Relaxed structures: Cmc21 Sr2Nb2O7(010) on Pa-3 PtAs2(100)

3 cells of Sr2Nb2O7(010) on 2 of PtAs2(100), with [001] along [010]; the film is strained by +5.0% and +0.9% in the plane and −1.6% along its normal. The learned potential PET-MAD placed the film on the substrate, for up to three pairs of terminations. DFT then relaxed up to 6 Å on each side of the interface, with the rest of the substrate held and the rest of the film rigid, and the same atoms of each slab alone.

The interface (64 As, 24 Nb, 84 O, 32 Pt and 24 Sr atoms), relaxed in r2SCAN+rVV10:
228
Lattice="5.9958 0 0 0 11.9915 0 0 0 64" pbc="T T F"
As 5.226 0.824 7.671
As 3.763 3.82 7.67
As 5.226 6.82 7.671
As 3.763 9.816 7.67
Pt 3.057 0.02 8.451
Pt 5.935 3.022 8.45
Pt 3.057 6.016 8.451
Pt 5.935 9.018 8.45
As 2.292 2.333 8.908
As 0.704 5.333 8.907
As 2.292 8.329 8.908
As 0.704 11.329 8.907
As 5.29 2.29 10.662
As 3.699 5.289 10.666
As 5.29 8.286 10.662
As 3.699 11.285 10.666
Pt 2.99 2.991 11.312
Pt 0.005 5.99 11.313
Pt 2.99 8.987 11.312
Pt 0.005 11.985 11.313
As 2.287 0.707 12.003
As 0.707 3.704 12.001
As 2.287 6.702 12.003
As 0.707 9.699 12.001
As 5.299 0.697 13.612
As 3.695 3.695 13.612
As 5.299 6.693 13.612
As 3.695 9.691 13.612
Pt 2.998 0 14.309
Pt 0 2.998 14.309
Pt 2.998 5.996 14.309
Pt 0 8.994 14.309
As 2.301 2.301 15.007
As 0.697 5.299 15.007
As 2.301 8.296 15.007
As 0.697 11.294 15.007
As 5.299 2.301 16.61
As 3.695 5.299 16.61
As 5.299 8.296 16.61
As 3.695 11.294 16.61
Pt 0 0 17.307
Pt 2.998 2.998 17.307
Pt 0 5.996 17.307
Pt 2.998 8.994 17.307
As 2.301 0.697 18.005
As 0.697 3.695 18.005
As 2.301 6.693 18.005
As 0.697 9.691 18.005
As 5.299 0.697 19.608
As 3.695 3.695 19.608
As 5.299 6.693 19.608
As 3.695 9.691 19.608
Pt 2.998 0 20.305
Pt 0 2.998 20.305
Pt 2.998 5.996 20.305
Pt 0 8.994 20.305
As 2.301 2.301 21.002
As 0.697 5.299 21.002
As 2.301 8.296 21.002
As 0.697 11.294 21.002
As 5.299 2.301 22.606
As 3.695 5.299 22.606
As 5.299 8.296 22.606
As 3.695 11.294 22.606
Pt 0 0 23.303
Pt 2.998 2.998 23.303
Pt 0 5.996 23.303
Pt 2.998 8.994 23.303
As 2.301 0.697 24
As 0.697 3.695 24
As 2.301 6.693 24
As 0.697 9.691 24
As 5.307 0.714 25.617
As 3.693 3.708 25.599
As 5.304 6.708 25.605
As 3.708 9.71 25.615
Pt 3.015 0.026 26.329
Pt 5.978 3.006 26.277
Pt 3.008 6.005 26.289
Pt 0.005 9.003 26.309
As 2.275 2.315 26.971
As 0.711 5.282 26.953
As 2.306 8.291 26.977
As 0.721 11.287 26.99
As 5.33 2.446 28.695
As 3.689 5.443 28.662
As 5.308 8.426 28.684
As 3.778 11.414 28.698
Pt 0.084 0.146 29.22
Pt 3.01 3.165 29.201
Pt 0.025 6.131 29.155
Pt 2.977 9.114 29.169
As 2.335 0.965 29.925
As 0.802 3.932 29.911
As 2.197 6.913 29.922
As 0.78 9.94 29.92
O 2.908 0.749 31.733
O 3.12 4.828 32.099
O 3.171 8.944 32.112
Sr 4.553 6.854 32.224
Sr 4.563 2.926 32.414
O 0.152 0.89 32.544
O 0.254 8.735 32.579
Sr 4.612 10.805 32.648
O 0.218 4.949 32.677
Nb 1.731 0.858 33.372
Nb 1.851 4.898 33.424
Nb 1.854 8.823 33.398
O 2.129 2.775 33.653
O 2.046 10.884 33.691
O 2.227 6.855 33.777
O 4.066 0.774 34.631
O 3.995 4.705 34.713
O 4.03 9.004 34.709
O 0.996 0.843 35.245
O 1.028 4.801 35.321
O 1.017 8.848 35.297
Nb 5.151 0.83 36.106
Nb 5.154 4.817 36.095
Nb 5.169 8.844 36.109
Sr 2.114 2.842 36.345
O 5.347 6.825 36.31
Sr 2.109 10.834 36.337
O 5.381 2.805 36.376
Sr 2.084 6.837 36.379
O 5.416 10.841 36.399
O 3.764 0.815 37.442
O 3.764 4.812 37.442
O 3.764 8.809 37.442
O 0.761 0.825 37.94
O 0.761 4.822 37.94
O 0.761 8.819 37.94
O 2.385 2.826 39
Sr 5.104 2.846 39.021
O 2.385 6.824 39
Sr 5.104 6.843 39.021
O 2.385 10.821 39
Sr 5.104 10.841 39.021
Nb 2.169 0.874 39.269
Nb 2.169 4.871 39.269
Nb 2.169 8.868 39.269
O 4.011 0.823 40.116
O 4.011 4.82 40.116
O 4.011 8.818 40.116
O 1.058 0.823 40.702
O 1.058 4.82 40.702
O 1.058 8.818 40.702
O 5.194 2.831 41.645
O 5.194 6.828 41.645
O 5.194 10.825 41.645
Nb 4.935 0.866 41.967
Nb 4.935 4.863 41.967
Nb 4.935 8.86 41.967
O 3.414 0.845 42.952
O 3.414 4.842 42.952
O 3.414 8.84 42.952
Sr 1.697 2.855 43.064
Sr 1.697 6.852 43.064
Sr 1.697 10.849 43.064
O 0.19 0.838 43.356
O 0.19 4.835 43.356
O 0.19 8.833 43.356
O 3.189 2.838 45.135
O 3.189 6.835 45.135
O 3.189 10.832 45.135
Sr 4.696 0.849 45.424
Sr 4.696 4.846 45.424
Sr 4.696 8.843 45.424
O 0.417 2.833 45.539
O 0.417 6.83 45.539
O 0.417 10.827 45.539
Nb 1.939 2.84 46.523
Nb 1.939 6.837 46.523
Nb 1.939 10.835 46.523
O 2.191 0.832 46.845
O 2.191 4.829 46.845
O 2.191 8.826 46.845
O 4.049 2.829 47.794
O 4.049 6.827 47.794
O 4.049 10.824 47.794
O 1.01 2.822 48.377
O 1.01 6.82 48.377
O 1.01 10.817 48.377
Nb 5.167 2.879 49.223
Nb 5.167 6.877 49.223
Nb 5.167 10.874 49.223
Sr 2.108 0.844 49.469
O 5.381 0.829 49.492
Sr 2.108 4.841 49.469
O 5.381 4.826 49.492
Sr 2.108 8.838 49.469
O 5.381 8.823 49.492
O 3.764 2.813 50.557
O 3.764 6.81 50.557
O 3.764 10.808 50.557
O 0.761 2.823 51.055
O 0.761 6.82 51.055
O 0.761 10.817 51.055
O 2.393 0.829 52.117
O 2.393 4.827 52.117
O 2.393 8.824 52.117
Sr 5.103 0.849 52.173
Sr 5.103 4.846 52.173
Sr 5.103 8.844 52.173
Nb 2.192 2.849 52.37
Nb 2.192 6.846 52.37
Nb 2.192 10.843 52.37
O 4.007 2.835 53.233
O 4.007 6.832 53.233
O 4.007 10.83 53.233
O 1.1 2.834 53.821
O 1.1 6.831 53.821
O 1.1 10.828 53.821
O 5.046 0.842 54.798
O 5.046 4.84 54.798
O 5.046 8.837 54.798
Nb 4.747 2.857 55.192
Nb 4.747 6.855 55.192
Nb 4.747 10.852 55.192
Sr 1.502 0.853 55.74
Sr 1.502 4.85 55.74
Sr 1.502 8.847 55.74
O 3.165 2.849 56.053
O 3.165 6.846 56.053
O 3.165 10.843 56.053
O 0.12 2.839 56.41
O 0.12 6.836 56.41
O 0.12 10.834 56.41

The strained slab of Cmc21 Sr2Nb2O7(010) alone (24 Nb, 84 O and 24 Sr atoms), relaxed in r2SCAN+rVV10:
132
Lattice="5.9958 0 0 0 11.9915 0 0 0 38.4" pbc="T T F"
O 3.14 0.797 7.04
O 3.14 4.794 7.04
O 3.14 8.791 7.04
O 0.202 0.797 7.394
O 0.202 4.795 7.394
O 0.202 8.792 7.394
Sr 4.528 2.797 7.693
Sr 4.528 6.795 7.692
Sr 4.528 10.792 7.692
Nb 1.778 0.797 8.264
Nb 1.778 4.795 8.264
Nb 1.778 8.792 8.265
O 2.07 2.795 8.655
O 2.07 6.792 8.655
O 2.071 10.789 8.656
O 4.094 0.796 9.638
O 4.093 4.791 9.638
O 4.093 8.788 9.638
O 1.012 0.795 10.212
O 1.012 4.792 10.212
O 1.012 8.789 10.212
Nb 5.201 0.801 11.084
Nb 5.201 4.798 11.084
Nb 5.201 8.795 11.083
Sr 2.117 2.802 11.278
O 5.406 2.789 11.331
Sr 2.117 6.799 11.278
O 5.405 6.786 11.331
Sr 2.117 10.796 11.278
O 5.405 10.784 11.33
O 3.772 0.779 12.395
O 3.772 4.776 12.395
O 3.772 8.773 12.395
O 0.769 0.789 12.893
O 0.769 4.786 12.893
O 0.769 8.783 12.893
O 2.393 2.791 13.952
Sr 5.112 2.811 13.973
O 2.393 6.788 13.952
Sr 5.112 6.808 13.973
O 2.393 10.785 13.952
Sr 5.112 10.805 13.973
Nb 2.177 0.838 14.222
Nb 2.177 4.835 14.222
Nb 2.177 8.832 14.222
O 4.019 0.788 15.069
O 4.019 4.785 15.069
O 4.019 8.782 15.069
O 1.066 0.787 15.655
O 1.066 4.785 15.655
O 1.066 8.782 15.655
O 5.202 2.796 16.597
O 5.202 6.793 16.597
O 5.202 10.79 16.597
Nb 4.943 0.831 16.92
Nb 4.943 4.828 16.92
Nb 4.943 8.825 16.92
O 3.422 0.81 17.904
O 3.422 4.807 17.904
O 3.422 8.804 17.904
Sr 1.705 2.819 18.017
Sr 1.705 6.816 18.017
Sr 1.705 10.813 18.017
O 0.199 0.803 18.308
O 0.199 4.8 18.308
O 0.199 8.797 18.308
O 3.197 2.803 20.088
O 3.197 6.8 20.088
O 3.197 10.797 20.088
Sr 4.704 0.813 20.377
Sr 4.704 4.81 20.377
Sr 4.704 8.808 20.377
O 0.425 2.797 20.492
O 0.425 6.794 20.492
O 0.425 10.791 20.492
Nb 1.947 2.805 21.476
Nb 1.947 6.802 21.476
Nb 1.947 10.799 21.476
O 2.199 0.796 21.798
O 2.199 4.793 21.798
O 2.199 8.791 21.798
O 4.057 2.794 22.747
O 4.057 6.791 22.747
O 4.057 10.788 22.747
O 1.019 2.787 23.329
O 1.019 6.784 23.329
O 1.019 10.781 23.329
Nb 5.175 2.844 24.176
Nb 5.175 6.841 24.176
Nb 5.175 10.838 24.176
Sr 2.116 0.809 24.422
O 5.389 0.793 24.444
Sr 2.116 4.806 24.422
O 5.389 4.791 24.444
Sr 2.116 8.803 24.422
O 5.389 8.788 24.444
O 3.772 2.778 25.509
O 3.772 6.775 25.509
O 3.772 10.772 25.509
O 0.769 2.788 26.008
O 0.769 6.785 26.008
O 0.769 10.782 26.008
O 2.401 0.794 27.07
Sr 5.111 0.814 27.126
O 2.401 4.791 27.07
Sr 5.111 4.811 27.126
O 2.401 8.788 27.07
Sr 5.111 8.808 27.126
Nb 2.2 2.813 27.323
Nb 2.2 6.811 27.323
Nb 2.2 10.808 27.323
O 4.015 2.8 28.185
O 4.015 6.797 28.185
O 4.015 10.794 28.185
O 1.108 2.798 28.774
O 1.108 6.795 28.774
O 1.108 10.792 28.774
O 5.054 0.807 29.751
O 5.054 4.804 29.751
O 5.054 8.801 29.751
Nb 4.755 2.822 30.144
Nb 4.755 6.819 30.144
Nb 4.755 10.816 30.144
Sr 1.51 0.818 30.692
Sr 1.51 4.815 30.692
Sr 1.51 8.812 30.692
O 3.173 2.813 31.006
O 3.173 6.81 31.006
O 3.173 10.808 31.006
O 0.128 2.804 31.362
O 0.128 6.801 31.362
O 0.128 10.798 31.362
